Relaxed structures from a DFT study of these cases:
- pentakis(dimethylamido)tantalum adsorbed on a full inhibitor layer of butanethiol (bound by BuSH → C4H9* + S* + ½ H2; 2.7 per nm²) on bare W(110)
- the reaction Ta(NMe2)5 → Ta(NMe2)4* + NMe2* (Ta(NMe2)5 = pentakis(dimethylamido)tantalum) at a full inhibitor layer of butanethiol (bound by BuSH → C4H9* + S* + ½ H2; 2.7 per nm²) on bare W(110)
- the reaction [S]* + Ta(NMe2)5 → NMe2* + [S]Ta(NMe2)4 (Ta(NMe2)5 = pentakis(dimethylamido)tantalum) at a full inhibitor layer of butanethiol (bound by BuSH → C4H9* + S* + ½ H2; 2.7 per nm²) on bare W(110)
- pentakis(dimethylamido)tantalum adsorbed on a full inhibitor layer of butanethiol (bound by BuSH → C4H9* + S* + ½ H2; 2.7 per nm²), less one molecule per cell, on bare W(110)
- the reaction [S]* + Ta(NMe2)5 → NMe2* + [S]Ta(NMe2)4* (Ta(NMe2)5 = pentakis(dimethylamido)tantalum) at a full inhibitor layer of butanethiol (bound by BuSH → C4H9* + S* + ½ H2; 2.7 per nm²), less one molecule per cell, on bare W(110)
- the reaction Ta(NMe2)5 → Ta(NMe2)4* + NMe2* (Ta(NMe2)5 = pentakis(dimethylamido)tantalum) at a full inhibitor layer of butanethiol (bound by BuSH → C4H9* + S* + ½ H2; 2.7 per nm²), less one molecule per cell, on bare W(110)

They can include metastable forms and reference structures, such as a clean host or a free molecule. Learned potentials proposed many of the starting structures, and made any amorphous part.

A slab (C22H57N5S3TaW84), relaxed in r2SCAN+rVV10 with the first 42 atoms held:
172
Lattice="12.9382 0 0 -5.9863 11.47 0 0 0 30" pbc="T T F"
W 3.862 0.273 6
W 11.586 0.819 6
W 6.373 1.365 6
W 1.159 1.912 6
W 8.883 2.458 6
W 3.669 3.004 6
W -1.545 3.55 6
W 6.179 4.096 6
W 0.965 4.643 6
W 8.69 5.189 6
W 3.476 5.735 6
W -1.738 6.281 6
W 5.986 6.827 6
W 0.772 7.374 6
W 8.497 7.92 6
W 3.283 8.466 6
W -1.931 9.012 6
W 5.793 9.558 6
W 0.579 10.104 6
W -4.635 10.651 6
W 3.09 11.197 6
W 0 0 8.235
W 7.724 0.546 8.235
W 2.51 1.092 8.235
W 10.235 1.639 8.235
W 5.021 2.185 8.235
W -0.193 2.731 8.235
W 7.531 3.277 8.235
W 2.317 3.823 8.235
W 10.042 4.37 8.235
W 4.828 4.916 8.235
W -0.386 5.462 8.235
W 7.338 6.008 8.235
W 2.124 6.554 8.235
W -3.09 7.101 8.235
W 4.635 7.647 8.235
W -0.579 8.193 8.235
W 7.145 8.739 8.235
W 1.931 9.285 8.235
W -3.283 9.832 8.235
W 4.441 10.378 8.235
W -0.772 10.924 8.235
W 3.877 0.245 10.434
W 0.976 4.629 10.437
W 11.59 0.829 10.479
W 6.383 1.37 10.457
W 1.163 1.922 10.467
W 8.89 2.464 10.49
W 3.681 3.008 10.476
W -1.567 3.568 10.453
W 6.193 4.111 10.484
W 8.682 5.192 10.513
W 3.471 5.713 10.482
W -1.751 6.275 10.472
W 5.974 6.823 10.458
W 0.771 7.39 10.501
W 8.475 7.933 10.461
W 3.287 8.473 10.462
W -1.929 8.995 10.485
W 5.802 9.582 10.468
W 0.582 10.101 10.473
W -4.632 10.666 10.49
W 3.089 11.187 10.495
W 7.757 0.518 12.649
W 2.626 1.097 12.592
W 5.066 2.157 12.582
W -0.188 2.771 12.6
W -0.351 5.427 12.618
W 2.126 6.547 12.577
W -3.157 7.146 12.633
W 4.637 7.664 12.583
W 7.133 8.697 12.605
W 4.429 10.367 12.634
W -0.757 10.899 12.584
W 0.065 0.031 12.711
W 10.272 1.655 12.687
W 7.503 3.238 12.682
W 10.018 4.402 12.73
W 4.76 4.929 12.718
W 7.321 6.007 12.724
W -0.613 8.196 12.685
W -3.297 9.836 12.732
W 2.346 3.791 12.757
W 1.891 9.202 12.858
C -5.023 9.975 14.346
C 9.513 0.382 14.365
S 1.209 1.925 14.365
S -1.708 6.349 14.372
H 10.721 2.286 14.538
N 3.528 4.465 14.49
H 8.423 0.325 14.661
S 8.035 4.547 14.666
H 2.655 6.419 14.72
H 7.326 9.074 14.681
H -2.775 9.927 14.704
H 3.943 10.846 14.677
H 7.223 10.813 14.663
H 4.28 2.539 14.929
C 1.939 8.974 15.058
C 10.177 1.481 15.181
C -3.782 10.091 15.232
C 2.929 5.524 15.306
H 1.943 10.042 15.333
H 6.17 1.84 15.403
C 3.993 3.461 15.444
H 5.976 6.446 15.359
H 2.919 8.591 15.364
H -0.131 8.689 15.54
H 12.049 0.54 15.589
H -3.696 11.123 15.582
H 9.411 2.091 15.663
H 0.818 7.239 15.709
H 2.032 5.155 15.82
C 0.844 8.319 15.888
H 4.854 3.841 16.013
H -3.843 8.097 16.04
H 3.64 5.901 16.05
H 6.661 7.903 16.077
H 6.665 0.356 16.186
C 11.252 1.026 16.156
H 3.205 3.193 16.163
H -0.75 2.973 16.289
C 6.163 6.954 16.307
C 6.394 1.401 16.378
C -3.787 9.128 16.41
H 10.835 0.263 16.823
H 9.972 5.506 16.798
H 5.19 7.227 16.754
H -1.658 9.113 16.766
H 5.475 1.395 16.982
N 7.483 2.121 17.023
C -1.119 2.188 16.956
H -4.708 9.317 16.972
H 8.683 0.385 17.086
Ta 7.444 4.161 17.192
N 6.954 6.149 17.204
C -2.58 9.316 17.31
C 0.96 8.573 17.396
H -0.288 1.87 17.588
H 11.049 2.629 17.592
H 3.128 8.543 17.593
H 0.876 9.651 17.586
C 8.336 1.193 17.742
H -2.526 10.341 17.688
H 2.358 6.974 17.836
C 10.084 5.263 17.856
H 0.107 8.105 17.902
H -1.866 4.809 17.992
H 4.827 5.689 18.048
C 2.25 8.048 18.015
H 9.204 1.696 18.164
H -2.613 8.644 18.17
N 9.033 4.354 18.299
H 7.742 7.771 18.306
N 5.885 3.903 18.448
H -2.889 6.196 18.433
H 3.821 4.3 18.466
C 7.13 6.874 18.458
H 7.792 0.696 18.562
C 4.771 4.811 18.679
H 6.166 7.21 18.866
H 4.69 2.246 19.019
H 2.267 8.208 19.096
H 6.438 1.988 19.162
H 7.611 6.256 19.217
C 5.648 2.723 19.267
C 9.179 3.957 19.684
H 4.733 5.131 19.73
H 10.127 3.424 19.835
H 8.363 3.3 19.987
H 5.589 3.014 20.326
H 9.184 4.834 20.345

A slab (C14H33NS2W84), relaxed in r2SCAN+rVV10 with the first 42 atoms held:
134
Lattice="12.9382 0 0 -5.9863 11.47 0 0 0 30" pbc="T T F"
W 3.862 0.273 6
W 11.586 0.819 6
W 6.373 1.365 6
W 1.159 1.912 6
W 8.883 2.458 6
W 3.669 3.004 6
W -1.545 3.55 6
W 6.179 4.096 6
W 0.965 4.643 6
W 8.69 5.189 6
W 3.476 5.735 6
W -1.738 6.281 6
W 5.986 6.827 6
W 0.772 7.374 6
W 8.497 7.92 6
W 3.283 8.466 6
W -1.931 9.012 6
W 5.793 9.558 6
W 0.579 10.104 6
W -4.635 10.651 6
W 3.09 11.197 6
W 0 0 8.235
W 7.724 0.546 8.235
W 2.51 1.092 8.235
W 10.235 1.639 8.235
W 5.021 2.185 8.235
W -0.193 2.731 8.235
W 7.531 3.277 8.235
W 2.317 3.823 8.235
W 10.042 4.37 8.235
W 4.828 4.916 8.235
W -0.386 5.462 8.235
W 7.338 6.008 8.235
W 2.124 6.554 8.235
W -3.09 7.101 8.235
W 4.635 7.647 8.235
W -0.579 8.193 8.235
W 7.145 8.739 8.235
W 1.931 9.285 8.235
W -3.283 9.832 8.235
W 4.441 10.378 8.235
W -0.772 10.924 8.235
W 6.374 1.366 10.447
W 0.98 4.627 10.447
W 3.872 0.245 10.457
W 11.579 0.832 10.478
W 1.165 1.911 10.484
W 8.883 2.455 10.482
W 3.68 3.004 10.481
W -1.556 3.558 10.462
W 6.189 4.11 10.48
W 8.698 5.209 10.478
W 3.472 5.722 10.477
W -1.738 6.292 10.483
W 5.98 6.822 10.477
W 0.762 7.367 10.491
W 8.481 7.933 10.461
W 3.29 8.468 10.461
W -1.947 8.993 10.481
W 5.794 9.575 10.464
W 0.573 10.085 10.485
W -4.636 10.665 10.484
W 3.09 11.195 10.486
W 2.59 1.096 12.648
W 5.062 2.184 12.603
W -0.182 2.714 12.639
W 7.557 3.277 12.593
W 10.039 4.372 12.641
W -0.319 5.432 12.626
W 2.13 6.505 12.621
W 4.599 7.705 12.591
W 7.116 8.718 12.614
W 4.392 10.385 12.649
W -0.785 10.94 12.581
W 7.721 0.539 12.661
W 10.262 1.656 12.724
W 2.375 3.849 12.692
W 4.866 4.869 12.729
W 7.299 6.049 12.711
W -3.154 7.115 12.651
W 1.853 9.242 12.662
W -3.291 9.826 12.736
W -5.962 11.455 12.67
W -0.542 8.174 12.781
C 9.43 0.383 14.399
S 1.44 2.321 14.41
S -1.888 6.014 14.375
C -5.054 9.991 14.364
N 6.092 5.448 14.466
H 10.617 2.282 14.625
H 8.33 0.283 14.671
C 0.698 8.709 14.685
H 7.23 9.128 14.696
H 1.598 9.414 14.661
H -2.795 9.885 14.684
H -5.666 10.892 14.678
H 3.873 10.856 14.712
H 7.064 3.554 14.791
H 5.13 7.328 14.834
H 1.948 6.987 15.1
C 10.038 1.49 15.248
H 0.005 9.373 15.221
C -3.803 9.966 15.243
C 6.63 4.402 15.35
C 5.558 6.472 15.379
C 1.13 7.554 15.592
H 9.241 2.098 15.684
H 0.313 6.839 15.711
H -4.011 7.888 15.709
H -3.684 10.935 15.737
H 11.833 0.477 15.805
H 5.839 3.964 15.973
H 7.419 4.812 15.994
H 4.767 6.048 16.01
H 6.351 6.883 16.02
C -3.794 8.817 16.247
C 11.042 1.049 16.302
H -1.672 8.433 16.283
H 3.604 8.587 16.329
H -0.806 2.917 16.353
H 2.499 9.938 16.574
H 10.539 0.363 16.993
C 11.637 2.234 17.048
C 1.618 7.986 16.978
C -2.47 8.692 16.983
H -4.614 8.982 16.955
C 2.792 8.959 16.962
H 1.896 7.087 17.537
H 0.777 8.437 17.521
H -2.198 9.626 17.48
H 10.861 2.794 17.575
H -2.511 7.905 17.738
H -0.561 1.911 17.78
H 3.188 9.115 17.967

A molecule (C8H24N4STa, net moment 1 μB), relaxed in r2SCAN+rVV10:
38
C8H24N4STa
S -1.036 -0.586 -2.496
Ta -0.184 -0.236 -0.469
C 0.54 2.457 -2.074
N -0.281 1.939 -1.007
C -1.187 2.943 -0.516
H -0.079 2.893 -2.868
H 1.154 1.673 -2.508
H 1.188 3.258 -1.691
H -0.656 3.889 -0.345
H -1.652 2.618 0.41
H -1.972 3.153 -1.256
C 1.237 -2.925 0.373
N 0.039 -2.131 0.225
C -1.133 -2.967 0.411
H 1.284 -3.728 -0.378
H 1.268 -3.412 1.359
H 2.126 -2.307 0.269
H -1.186 -3.748 -0.361
H -2.048 -2.378 0.345
H -1.111 -3.47 1.388
C 2.373 0.56 0.848
N 1.785 0.046 -0.366
C 2.766 -0.229 -1.393
H 2.921 1.495 0.664
H 3.078 -0.157 1.295
H 1.602 0.775 1.594
H 3.507 -0.965 -1.051
H 2.282 -0.625 -2.286
H 3.319 0.681 -1.669
C -1.368 -0.102 2.309
N -1.585 0.144 0.9
C -2.979 0.436 0.617
H -0.336 -0.403 2.498
H -1.582 0.792 2.912
H -2.018 -0.91 2.674
H -3.62 -0.413 0.897
H -3.333 1.306 1.189
H -3.124 0.634 -0.444
